Relaxed structures: AlTa on amorphous HfO2

The learned potential PET-MAD made the oxide and the electrode by melting and quenching. DFT then relaxed the atoms toward forces of 0.1 eV/Å.

A periodic stack of oxide and electrode (Al35Hf42O84Ta35), relaxed in r2SCAN:
196
Lattice="10.5 0 0 0 10.5 0 0 0 26.9461" pbc="T T T"
O 0.045 10.141 0.003
Hf 5.415 0.302 0.213
O 8.867 3.094 0.161
Hf 3.985 5.838 0.16
O 7.094 9.356 0.718
O 1.279 2.347 0.878
Hf 6.946 7.17 0.916
O 0.09 7.817 1.157
O 5.61 5.818 1.541
O 3.454 4.462 1.612
O 4.599 9.654 1.599
O 0.531 4.791 1.653
O 3.255 7.045 1.719
O 8.985 0.743 1.813
O 1.863 10.058 1.837
O 6.179 1.288 1.976
Hf 10.422 9.649 2.145
O 8.409 6.443 2.249
Hf 1.966 3.474 2.474
Hf 10.342 6.405 2.604
Hf 6.96 9.872 2.716
O 6.433 7.933 2.831
Hf 3.232 8.853 2.754
Hf 4.389 5.69 3.168
O 8.755 8.837 3.169
O 3.003 1.909 3.394
Hf 5.009 1.86 3.479
O 0.959 7.926 3.549
Hf 9.061 1.88 3.599
O 0.457 2.815 3.733
O 5.173 3.859 3.737
O 10.447 0.235 3.998
O 2.573 4.84 4.046
O 5.281 10.361 3.986
O 8.034 3.479 4.181
O 3.998 7.443 4.196
Hf 7.846 7.281 4.26
O 7.803 0.486 4.441
O 9.526 5.92 4.487
O 2.501 9.857 4.521
O 6.212 6.004 4.699
Hf 1.598 1.192 4.806
O 5.727 2.021 5.383
O 6.652 8.427 5.521
Hf 1.241 8.524 5.495
Hf 6.197 4.046 5.587
Hf 9.428 4.182 5.632
O 9.669 2.082 5.714
O 9.597 8.45 5.818
Hf 6.021 10.487 5.908
Hf 4.912 7.347 6.012
Hf 9.35 0.063 6.071
Hf 2.559 4.451 6.088
O 2.325 2.468 6.205
O 4.531 5.116 6.373
O 2.542 7.242 6.388
O 0.921 10.456 6.402
O 4.47 9.315 6.505
O 7.837 4.529 6.621
O 0.642 4.774 6.679
O 7.634 0.086 7.099
Al 9.629 8.064 7.782
Al 3.799 10.204 7.931
Al 1.938 7.676 8.134
Ta 2.56 2.2 8.524
Al 1.217 4.825 8.482
Al 5.356 1.871 8.587
Ta 0.772 10.323 8.574
Ta 3.969 4.503 8.728
Ta 8.355 10.195 8.947
Al 4.724 7.264 9.119
Ta 10.191 2.276 9.465
Ta 7.466 7.287 9.706
Al 5.622 9.833 9.902
Al 7.546 4.274 10.184
Ta 2.905 9.298 10.178
Al 10.042 5.4 10.4
Ta 2.325 6.527 10.481
Ta 7.243 1.552 10.722
Ta 10.306 8.13 10.689
Ta 1.935 3.851 10.853
Ta 4.414 2.329 11.133
Al 9.72 0.304 11.209
Ta 5.044 5.034 11.178
Ta 1.745 1.142 11.36
Ta 7.59 9.19 11.652
Ta 5.075 7.75 11.761
Ta 9.469 3.102 11.89
Ta 8.044 6.26 12.215
Al 4.518 10.238 12.391
Ta 1.913 8.709 12.63
Ta 6.812 3.639 12.907
Al 3.125 6.199 13
Ta 0.421 5.676 13.051
Al 7.906 1.045 13.328
Al 1.186 2.935 13.276
Al 9.674 8.174 13.327
Ta 3.837 3.615 13.613
Al 5.631 6.025 13.817
Ta 0.016 0.525 13.884
Ta 2.712 0.772 14.26
Al 5.485 1.596 14.264
Ta 6.803 8.8 14.395
Ta 3.933 8.356 14.611
Ta 9.294 3.383 14.683
Ta 8.3 6.29 15.059
Ta 1.236 8.409 15.296
Ta 6.381 4.05 15.629
Ta 3.351 5.415 15.63
Al 9.223 9.107 15.675
Ta 1.482 3.042 15.792
Al 0.505 5.617 15.911
Ta 7.788 0.824 16.107
Al 5.19 10.396 16.164
Al 5.663 6.813 16.279
Ta 0.153 0.718 16.532
Ta 3.967 2.49 16.641
Al 2.765 10.271 16.823
Al 7.155 8.641 17.213
Al 9.069 2.861 17.44
Al 2.769 7.354 17.382
Al 9.523 7.217 17.594
Al 7.788 5.244 17.688
Al 6.258 2.036 17.942
Al 2.424 4.522 18.029
Al 5.117 4.766 17.953
Al 0.854 9.008 18.157
Al 1.752 1.947 18.441
Al 8.906 10.155 18.358
Al 10.347 4.886 18.636
Al 6.353 7.201 19.494
O 5.974 1.764 19.777
O 8.622 0.081 20.117
Hf 4.352 3.03 20.089
O 6.249 8.965 20.43
O 0.107 5.177 20.476
Hf 1.358 3.503 20.821
O 3.076 4.635 20.804
O 7.681 6.824 20.79
Hf 6.747 0.322 20.939
O 5.178 6.801 20.883
Hf 10.453 0.272 21.001
O 3.056 2.131 21.415
O 10.361 2.23 21.418
O 5.504 4.057 21.61
Hf 9.389 6.233 21.638
O 1.82 10.115 21.551
O 10.111 8.527 21.802
Hf 4.16 5.632 22.133
Hf 6.499 7.848 22.186
O 7.478 1.718 22.294
O 8.775 4.417 22.344
O 5.205 0.471 22.424
Hf 1.527 8.323 22.578
Hf 3.261 0.591 22.693
O 2.421 6.544 22.666
Hf 7.011 3.599 22.809
O 7.347 9.648 22.804
O 9.973 0.429 23.015
O 1.165 3.697 22.982
O 8.146 7.226 23.312
O 0.038 6.397 23.367
O 3.25 9.131 23.372
Hf 10.007 2.528 23.474
O 5.118 7.209 23.51
O 3.62 4.55 23.839
Hf 9.198 9.095 23.782
Hf 6.731 0.784 24.129
O 5.628 2.583 24.218
Hf 1.605 5.266 24.219
O 0.734 8.872 24.284
O 7.17 4.878 24.387
O 2.726 1.397 24.473
O 8.163 2.494 24.491
O 10.039 4.229 24.807
Hf 8.941 6.048 24.884
Hf 4.164 8.322 25.014
O 8.345 10.404 25.077
Hf 3.876 3.041 25.166
O 5.367 10.026 25.22
O 0.177 1.82 25.536
O 9.298 7.948 25.533
O 2.765 6.828 25.588
O 2.203 4.059 25.899
Hf 7.107 3.729 26.03
O 0.393 6.011 26.035
O 2.57 9.36 26.144
Hf 0.819 8.041 26.213
O 6.858 1.551 26.357
O 5.12 4.177 26.363
Hf 1.866 0.749 26.491
O 5.295 7.322 26.451
Hf 8.973 1.064 26.623
O 7.86 5.668 26.629
Hf 0.265 3.851 26.717
O 3.808 1.512 26.801

A periodic stack of oxide and electrode (Al35Hf42O84Ta35), relaxed in r2SCAN:
196
Lattice="10.5 0 0 0 10.5 0 0 0 26.6039" pbc="T T T"
O 4.516 1.008 0.146
O 6.209 8.972 0.081
Hf 7.188 0.194 0.244
O 0.457 0.692 0.159
O 9.094 7.952 0.257
O 7.016 2.188 0.646
O 0.813 5.779 0.869
Hf 2.318 7.316 0.922
O 3.471 9.089 1.245
O 4.54 3.287 1.358
O 8.569 10.28 1.649
O 2.352 1.231 1.669
O 9.757 3.317 1.706
O 6.904 7.162 1.667
O 4.053 6.573 1.786
Hf 5.284 8.396 1.906
Hf 0.287 1.489 2.001
O 6.598 4.712 2.143
Hf 9.687 8.518 2.149
Hf 4.335 1.379 2.218
O 5.946 10.372 2.177
O 1.21 8.079 2.438
Hf 7.711 3.106 2.513
O 9.361 6.509 2.578
Hf 4.393 4.757 2.71
Hf 0.094 4.94 2.721
O 2.272 4.771 2.943
O 0.253 10.317 3.14
O 8.831 1.597 3.518
O 6.215 1.992 3.508
Hf 7.369 6.244 3.457
Hf 7.505 0.035 3.74
O 8.352 8.603 3.674
O 3.643 0.207 3.85
O 0.847 2.468 3.755
O 3.857 2.933 3.824
O 8.594 4.445 3.835
O 5.701 8.101 3.873
Hf 1.922 9.441 4.054
O 5.542 5.383 4.29
Hf 2.139 3.715 4.78
O 0.543 5.17 4.812
O 0.537 8.179 5.019
Hf 10.182 1.28 5.127
Hf 4.74 1.547 5.221
O 3.058 8.167 5.22
O 6.126 10.49 5.19
O 8.154 6.601 5.271
O 8.841 10.319 5.431
O 1.355 0.152 5.601
Hf 9.124 8.261 5.736
Hf 4.986 8.763 5.729
O 3.054 5.205 5.817
Hf 1.725 6.75 6.036
O 9.878 2.91 6.07
Hf 9.211 4.804 6.103
O 2.733 2.283 6.153
Hf 5.522 5.047 6.333
O 5.035 3.052 6.488
O 4.059 0.058 6.573
O 7.354 4.501 6.556
O 10.169 6.645 6.821
O 5.14 7.045 6.783
Al 2.334 0.606 7.096
Al 3.517 3.112 7.72
Al 7.601 8.555 8.232
Ta 5.344 0.012 8.408
Al 10.017 6.734 8.637
Al 4.878 7.798 8.555
Al 0.566 4.117 8.828
Al 2.236 7.262 8.987
Al 5.06 4.843 9.092
Ta 1.915 1.645 9.525
Al 7.906 0.128 9.68
Al 9.608 2.015 9.658
Al 7.071 2.681 9.779
Ta 0.196 9.886 9.801
Al 4.537 2.079 10.09
Al 6.754 6.4 10.107
Ta 3.62 9.919 10.171
Ta 2.836 4.277 10.342
Ta 8.888 4.716 10.292
Ta 8.906 7.943 10.765
Ta 6.237 8.862 10.892
Ta 0.685 6.082 11.082
Ta 4.03 6.695 11.053
Al 1.82 8.441 11.446
Ta 0.714 3.034 11.544
Ta 5.595 4.176 11.586
Ta 6.296 0.973 12.001
Ta 9.201 0.19 12.13
Al 1.452 0.401 12.099
Ta 8.402 3.038 12.466
Ta 3.566 1.942 12.672
Ta 7.692 5.927 12.693
Ta 4.219 9.221 12.743
Al 10.214 7.944 13.118
Ta 2.809 4.431 13.27
Al 10.346 4.959 13.429
Al 5.15 6.42 13.646
Ta 7.249 8.781 13.561
Ta 2.404 7.057 13.651
Ta 5.841 3.251 14.077
Ta 0.365 2.124 14.266
Ta 7.886 1.083 14.445
Al 5.144 0.54 14.524
Ta 2.415 10.1 14.703
Al 8.873 6.919 15.035
Ta 9.921 9.832 15.11
Ta 8.463 3.849 15.313
Ta 3.281 2.62 15.443
Ta 4.465 8.422 15.595
Al 1.119 4.476 15.655
Ta 0.96 7.57 15.804
Ta 3.639 5.787 15.867
Al 7.109 9.557 16.233
Ta 6.503 6.674 16.263
Al 1.311 1.017 16.645
Al 6.406 1.827 16.64
Al 5.6 4.213 16.663
Al 4.083 0.332 16.937
Ta 9.081 1.229 17.004
Al 9.624 5.757 17.324
Al 9.221 8.447 17.495
Al 2.289 9.084 17.587
Al 3.171 3.941 17.874
Al 1.671 5.964 17.916
Ta 0.309 3.145 18.018
Ta 7.944 3.702 18.081
Al 4.756 7.471 18.217
Al 7.349 6.364 18.82
Al 0.165 10.287 18.808
Al 5.485 3.702 19.221
Hf 3.194 1.431 19.37
O 1.428 2.402 19.764
O 9.033 2.88 19.797
O 6.683 10.076 19.771
Hf 7.345 1.422 20.08
O 5.203 2.115 20.108
O 4.648 7.654 20.115
O 0.471 0.111 20.61
O 3.612 10.45 20.605
O 7.347 6.529 20.673
O 5.032 4.581 20.753
Hf 8.323 4.621 20.845
Hf 5.267 9.545 20.941
Hf 10.481 2.19 21.116
O 2.238 5.92 21.104
O 10.339 4.385 21.228
Hf 4.08 6.171 21.517
O 9.64 7.538 21.601
O 8.783 1.019 21.667
O 6.103 0.862 22.046
O 7.284 3.35 21.995
Hf 10.432 9.354 22.048
Hf 5.104 2.909 22.098
Hf 0.556 6.06 22.142
O 3.355 2.127 22.43
O 1.5 8.132 22.388
Hf 7.716 7.305 22.535
O 5.986 8.555 22.633
O 8.731 5.504 22.866
O 0.636 2.201 23.013
O 3.91 4.53 22.986
O 8.59 9.317 23.09
Hf 7.586 0.914 23.397
O 6.231 5.772 23.361
O 3.84 7.171 23.418
O 1.281 4.977 23.681
Hf 2.358 3.124 23.809
O 0.441 9.939 24.003
O 6.015 2.7 24.088
Hf 7.569 4.252 24.055
O 8.678 2.466 24.23
Hf 2.139 8.089 24.303
O 0.136 7.163 24.413
Hf 4.446 5.569 24.679
O 7.668 7.738 24.711
Hf 5.466 8.776 24.661
O 6.352 0.082 24.799
Hf 10.49 1.52 24.916
O 3.584 9.432 24.907
O 2.183 1.418 24.993
Hf 9.479 8.777 25.05
O 8.782 0.197 25.439
O 3.661 3.771 25.381
O 0.548 3.366 25.52
Hf 0.315 5.316 25.551
O 8.757 5.264 25.606
O 2.6 6.462 25.598
O 5.354 7.022 25.743
O 6.246 4.688 25.752
Hf 5.28 2.81 26.093
O 1.428 8.752 26.229
Hf 7.294 6.593 26.371
Hf 2.526 0.104 26.457

A periodic stack of oxide and electrode (Al35Hf42O84Ta35), relaxed in r2SCAN:
196
Lattice="10.5 0 0 0 10.5 0 0 0 26.126" pbc="T T T"
Hf 3.2 7.029 0.02
O 6.087 1.16 0.137
O 0.882 0.662 0.237
O 7.441 3.22 0.92
Hf 0.19 7.854 0.978
Hf 5.877 9.776 0.963
Hf 0.677 4.473 1.117
O 9.615 5.929 1.08
O 6.936 5.767 1.263
O 1.647 6.343 1.387
O 4.34 2.991 1.484
O 3.842 0.303 1.617
O 2.05 8.944 1.556
Hf 9.972 0.91 1.747
O 4.207 6.377 1.65
O 7.28 8.238 1.684
O 9.877 3.115 1.811
Hf 6.159 2.086 1.995
O 9.766 9.36 1.958
O 7.205 0.288 2.232
Hf 8.257 4.538 2.313
O 2.081 4.047 2.425
O 4.997 8.753 2.519
Hf 5.961 6.92 2.714
O 1.198 1.212 2.773
Hf 3.128 2.358 3.149
Hf 3.27 9.436 3.172
Hf 2.898 5.785 3.295
O 7.476 2.902 3.457
Hf 8.152 9.327 3.51
O 5.045 1.608 3.7
O 9.424 0.551 3.833
O 9.511 5.204 3.846
O 6.978 5.404 3.776
O 2.179 7.774 3.84
O 3.999 3.967 4.223
O 4.565 6.528 4.2
O 7.011 7.876 4.292
O 2.92 0.576 4.396
O 9.55 8.016 4.504
Hf 0.823 0.934 4.793
O 1.773 2.807 4.819
O 7.054 0.079 4.941
O 1.646 5.465 4.877
Hf 8.083 1.806 5.095
O 4.455 9.269 5.077
Hf 5.912 4.413 5.3
Hf 8.283 6.51 5.261
Hf 10.469 4.275 5.407
Hf 5.017 0.679 5.483
O 9.992 2.3 5.486
Hf 0.997 7.589 5.485
O 0.869 9.655 5.854
O 6.333 2.438 5.969
O 8.21 4.198 5.972
Hf 4.685 7.504 6.051
O 6.447 6.272 6.225
Hf 2.912 3.788 6.29
O 4.329 5.18 6.376
O 10.145 6.205 6.366
O 3.867 2.021 6.642
O 2.709 7.306 6.63
O 1.057 3.983 7.066
Al 7.361 3.267 7.523
Al 0.205 9.738 7.657
Ta 5.555 5.497 8.108
Al 9.084 1.209 8.187
Al 10.102 6.894 8.193
Al 3.839 2.059 8.569
Al 5.312 8.826 8.632
Ta 3.052 7.136 8.689
Al 1.084 3.686 8.819
Ta 7.94 8.426 8.828
Al 2.972 9.912 8.75
Al 8.157 5.491 9.259
Al 6.455 0.701 9.534
Ta 1.112 1.004 9.699
Ta 6.214 3.557 10.007
Ta 3.567 4.487 9.963
Ta 0.949 8.495 9.981
Ta 9.317 3 10.487
Ta 0.904 5.777 10.538
Ta 5.97 6.762 10.465
Al 9.243 10.394 10.62
Ta 9.084 7.419 11.058
Ta 4.289 9.719 11.276
Al 4.391 2.072 11.407
Al 1.577 2.995 11.395
Al 7.031 9.188 11.48
Ta 3.457 7.086 11.654
Al 7.689 5.12 11.759
Ta 7.113 1.665 12.147
Al 1.428 9.96 12.121
Ta 5.092 4.47 12.682
Al 2.341 4.932 12.691
Ta 10.185 1.594 12.771
Ta 10.21 4.449 12.803
Ta 0.979 7.366 13.214
Ta 9.4 9.3 13.219
Al 2.939 1.047 13.333
Ta 6.05 7.064 13.336
Al 8.878 6.665 13.742
Ta 3.45 8.873 13.725
Al 5.834 9.987 13.857
Ta 7.683 3.83 14.035
Al 3.528 6.238 14.411
Ta 5.303 2.103 14.526
Ta 8.162 0.83 14.655
Ta 2.704 3.269 14.894
Ta 0.9 10.389 14.891
Al 7.559 8.625 15.203
Ta 9.943 2.754 15.412
Ta 0.285 5.417 15.385
Ta 5.269 4.711 15.691
Ta 3.587 0.118 15.931
Al 2.302 7.976 15.972
Ta 10.01 8.197 16.01
Ta 7.858 5.937 16.071
Ta 5.235 7.803 16.12
Al 7.236 2.706 16.535
Ta 6.264 0.093 16.738
Al 1.423 1.702 16.985
Ta 9.155 0.332 17.102
Al 4.431 2.489 17.236
Al 2.177 4.362 17.307
Al 9.303 4.212 17.585
Al 0.804 6.526 17.77
Al 7.724 8.251 17.791
Al 1.397 9.658 17.787
Al 6.398 5.278 18.112
Al 3.687 6.596 18.073
Al 4.416 9.374 18.273
O 4.066 2.736 19.117
Al 6.892 0.555 19.254
O 9.3 3.832 19.323
Hf 2.932 1.09 19.479
O 0.435 6.253 19.531
O 8.209 7.914 19.541
O 6.246 4.702 19.822
O 3.78 6.518 19.936
Hf 0.736 4.259 20.03
Hf 10.292 8.203 19.998
O 6.886 2.086 20.221
Hf 4.209 4.495 20.238
O 1.245 2.2 20.306
O 9.954 10.078 20.381
Hf 3.438 8.434 20.671
Hf 7.97 3.708 20.857
O 6.923 10.124 20.869
O 2.713 0.085 21.292
O 2.309 4.62 21.284
Hf 7.234 8.1 21.284
O 1.548 8.149 21.393
Hf 0.107 1.02 21.501
O 9.021 2.031 21.606
O 4.557 2.1 21.745
O 9.866 4.526 21.668
O 9.404 7.639 21.849
O 5.181 8.117 21.765
O 7.463 5.859 21.922
Hf 6.365 1.262 22.068
O 4.65 5.205 22.296
O 6.994 3.289 22.734
Hf 9.438 5.956 22.894
Hf 3.252 1.232 23.037
O 5.023 0.024 23.234
O 1.143 1.688 23.19
Hf 2.784 5.28 23.158
O 7.331 8.623 23.207
Hf 6.282 5.109 23.443
Hf 1.308 8.405 23.399
O 10.243 9.869 23.423
O 0.873 6.265 23.479
O 3.14 3.354 23.644
O 3.309 7.377 23.699
O 7.49 0.886 23.772
Hf 5.197 8.582 23.827
O 2.499 9.905 23.982
O 8.155 5.713 24.468
Hf 8.53 9.789 24.453
O 9.242 3.217 24.695
O 5.798 6.711 24.741
Hf 0.234 2 24.9
O 5.722 3.685 24.932
Hf 7.44 2.431 25.126
O 3.41 1.398 25.203
O 3.195 5.258 25.301
O 1.454 8.1 25.513
O 6.762 9.005 25.459
Hf 3.842 3.31 25.601
O 9.274 8.144 25.586
O 1.412 3.356 25.812
O 4.265 8.821 25.839
O 8.988 0.896 25.873
Hf 7.546 7.004 25.919
Hf 2.644 10.21 26.083

A periodic stack of oxide and electrode (Al35Hf42O84Ta35), relaxed in r2SCAN:
196
Lattice="10.5 0 0 0 10.5 0 0 0 26.3029" pbc="T T T"
Hf 5.704 4.447 0.059
O 9.332 9.05 0.132
O 4.667 0.448 0.16
Hf 8.01 7.092 0.212
Hf 3.216 1.942 0.287
O 1.23 1.363 0.718
Hf 3.609 7.722 0.663
O 2.038 6.513 1.125
O 4.707 5.972 1.161
O 2.67 9.426 1.164
O 7.197 10.459 1.238
O 9.503 3.219 1.295
O 7.287 5.42 1.333
O 9.743 6.429 1.301
O 5.987 2.775 1.373
O 3.621 3.712 1.424
Hf 7.899 1.979 1.638
O 5.214 8.36 1.634
O 0.437 9.61 2.003
Hf 5.19 10.33 1.968
O 7.614 7.903 2.056
Hf 8.937 9.384 2.226
O 3.473 1.334 2.364
Hf 9.203 4.878 2.528
Hf 2.872 5.286 2.493
O 0.907 4.6 2.705
Hf 6.036 6.618 2.785
O 8.849 0.751 3.012
O 7.826 3.375 3.108
Hf 2.078 10.275 3.076
Hf 4.847 2.871 3.165
O 5.964 1.065 3.421
O 3.774 6.822 3.437
O 4.008 9.668 3.483
O 5.625 4.746 3.56
O 7.934 6.034 3.881
O 0.853 1.173 4.122
O 3.024 3.81 4.094
Hf 1.036 3.175 4.179
O 9.287 8.804 4.16
O 6.035 7.811 4.515
O 9.686 4.164 4.57
O 1.989 8.977 4.647
Hf 7.27 3.998 4.897
Hf 9.287 0.399 4.997
Hf 4.034 8.333 5.025
O 5.588 2.833 5.135
Hf 7.895 7.708 5.331
O 1.299 6.288 5.415
Hf 6.23 0.865 5.516
O 8.097 1.96 5.471
O 7.614 9.873 5.583
O 1.202 3.707 6.037
O 4.802 10.021 5.997
Hf 2.82 5.106 6.18
O 4.114 6.63 6.217
Hf 10.192 5.217 6.311
O 7.782 5.423 6.316
Hf 0.985 8.239 6.269
O 9.656 7.237 6.501
O 10.362 10.04 6.483
O 2.918 8.706 7.209
Ta 4.497 9.962 8.043
Al 5.829 2.02 8.084
Ta 6.842 5.619 8.191
Ta 4.204 7.1 8.302
Al 10.089 9.967 8.286
Al 7.063 8.506 8.447
Al 4.317 4.189 8.523
Al 9.573 7.322 8.522
Ta 1.691 5.34 8.826
Al 9.455 4.578 9.035
Ta 1.748 8.22 9.041
Al 0.95 2.675 9.605
Ta 3.708 1.73 9.72
Al 9.056 1.509 9.904
Ta 7.16 3.445 9.936
Al 1.345 0.187 10.026
Ta 6.396 0.342 10.199
Al 5.327 5.351 10.536
Ta 7.937 6.42 10.641
Ta 5.684 8.019 10.706
Al 3.609 9.636 10.75
Ta 0.344 6.464 10.779
Ta 8.999 9.216 10.797
Al 3.102 6.908 11.03
Ta 2.598 4.059 11.237
Ta 9.955 3.953 11.677
Al 5.281 2.792 11.797
Ta 1.122 8.821 12.096
Ta 0.199 1.302 12.216
Ta 2.936 1.302 12.371
Ta 7.761 1.541 12.427
Al 7.261 4.474 12.552
Ta 5.311 0.154 12.813
Ta 7.142 8.691 12.914
Ta 5.073 6.416 12.999
Ta 9.39 7.026 13.145
Ta 1.762 5.974 13.246
Ta 3.434 8.59 13.492
Al 3.79 4.099 13.586
Al 9.587 9.757 13.688
Al 1.376 3.164 13.866
Ta 9.492 4.52 14.338
Ta 1.71 0.264 14.444
Ta 5.984 2.881 14.553
Ta 9.414 1.797 14.705
Al 7.141 6.045 14.83
Al 7.06 0.273 14.873
Ta 0.713 7.804 15.043
Ta 5.582 8.36 15.217
Ta 4.37 0.394 15.547
Ta 3.952 6.136 15.646
Ta 3.472 2.926 15.92
Al 1.409 5.149 15.881
Ta 8.453 8.621 15.988
Al 8.047 3.404 16.349
Al 2.893 8.762 16.358
Al 0.142 10.254 16.421
Al 0.69 2.646 16.533
Ta 9.276 6.026 16.621
Al 5.519 4.439 17.087
Al 8.427 0.809 17.248
Al 5.845 1.899 17.24
Al 6.611 6.893 17.345
Al 6.273 9.801 17.378
Al 2.405 0.798 17.516
Al 0.35 7.945 17.864
Al 2.968 4.182 18.226
Al 2.817 6.905 18.335
Al 7.885 4.752 18.45
Al 0.512 5.206 18.484
O 9.009 1.277 18.889
O 0.088 8.852 19.521
Hf 10.487 0.317 19.857
O 3.344 3.709 19.988
O 7.913 4.021 20.108
O 3.391 7.481 20.062
Hf 7.724 2 20.344
O 0.327 5.091 20.292
O 5.754 1.885 20.359
O 5.988 9.148 20.496
O 5.668 5.699 20.645
Hf 10.425 7.111 20.617
O 8.489 7.434 20.808
O 3.269 0.253 20.919
Hf 3.757 5.572 20.891
O 8.606 0.002 21.004
Hf 3.993 2.147 21.114
O 9.948 2.295 21.076
Hf 4.194 8.966 21.271
Hf 7.458 5.607 21.377
O 0.564 0.15 21.842
Hf 7.434 8.953 21.83
Hf 0.385 3.886 21.921
O 0.883 7.652 22.199
O 2.216 5.155 22.322
O 7.547 1.863 22.408
O 2.01 2.577 22.468
O 4.54 3.652 22.481
O 9.479 5.287 22.453
O 4.097 7.002 22.534
Hf 9.425 1.015 22.812
O 7.118 7.097 22.784
O 7.052 4.401 22.905
O 5.603 9.111 23.005
O 2.977 9.299 23.036
Hf 2.059 0.631 23.118
O 4.268 1.203 23.121
Hf 2.278 7.374 23.503
O 8.44 9.86 23.525
Hf 6.096 2.658 23.662
O 9.802 2.946 23.69
Hf 3.124 4.142 23.997
Hf 5.64 7.099 24.111
Hf 8.588 4.842 24.265
O 0.312 0.646 24.44
Hf 4.62 10.214 24.49
O 6.374 0.798 24.617
O 4.604 5.393 24.73
O 2.008 5.749 24.735
O 9.299 6.721 24.952
O 2.678 0.318 25.09
O 4.078 8.15 25.078
O 4.555 2.967 25.222
O 7.212 3.436 25.222
O 6.927 5.9 25.242
O 1.978 3.03 25.257
O 1.316 8.172 25.262
Hf 7.811 10.164 25.44
O 6.728 8.438 25.454
O 10.203 4.522 25.566
Hf 10.485 2.54 25.778
Hf 0.517 6.326 26.001
O 8.868 1.291 26.121
Hf 0.936 9.918 26.264
